Relaxed structures from a DFT study of these cases:
- bulk tetragonal (P4mm) PbTiO3; stress-free
- bulk CsCl-type RuAl; stress-free
- a shorted capacitor of tetragonal (P4mm) PbTiO3 (001) between Ru-ended RuAl(001) electrodes; 17 cation planes thick, ending in TiO2, CsCl-type RuAl strained to fit the film, abrupt single-domain model

They can include metastable forms, forms that only their symmetry keeps from distorting, and reference structures, such as a clean host or a free molecule. Many lattices were held, and may come from another functional. Learned potentials proposed many of the starting structures, and made any amorphous part.

A periodic stack of film and electrode (6 Al, 26 O, 8 Pb, 8 Ru and 9 Ti atoms), relaxed in r2SCAN+rVV10 with its third lattice vector free:
57
Lattice="3.8785 0 0 0 3.8785 0 0 0 46.7022" pbc="T T T"
Pb 0 0 0.022
O 1.939 0 1.676
O 0 1.939 1.676
Ti 1.939 1.939 1.964
O 1.939 1.939 3.76
Pb 0 0 4.135
O 1.939 0 5.788
O 0 1.939 5.788
Ti 1.939 1.939 6.076
O 1.939 1.939 7.871
Pb 0 0 8.245
O 1.939 0 9.897
O 0 1.939 9.897
Ti 1.939 1.939 10.183
O 1.939 1.939 11.978
Pb 0 0 12.353
O 1.939 0 14.008
O 0 1.939 14.008
Ti 1.939 1.939 14.295
O 1.939 1.939 16.091
Pb 0 0 16.465
O 1.939 0 18.118
O 0 1.939 18.118
Ti 1.939 1.939 18.404
O 1.939 1.939 20.2
Pb 0 0 20.575
O 1.939 0 22.23
O 0 1.939 22.23
Ti 1.939 1.939 22.516
O 1.939 1.939 24.315
Pb 0 0 24.68
O 1.939 0 26.336
O 0 1.939 26.336
Ti 1.939 1.939 26.611
O 1.939 1.939 28.424
Pb 0 0 28.75
O 1.939 0 30.381
O 0 1.939 30.381
Ti 1.939 1.939 30.63
Ru 1.939 0 32.5
Ru 0 1.939 32.5
Al 0 0 34.096
Al 1.939 1.939 34.13
Ru 1.939 0 35.717
Ru 0 1.939 35.717
Al 0 0 37.347
Al 1.939 1.939 37.349
Ru 1.939 0 38.996
Ru 0 1.939 38.996
Al 0 0 40.611
Al 1.939 1.939 40.615
Ru 1.939 0 42.248
Ru 0 1.939 42.248
O 1.939 0 44.28
O 0 1.939 44.28
Ti 1.939 1.939 44.568
O 1.939 1.939 46.369
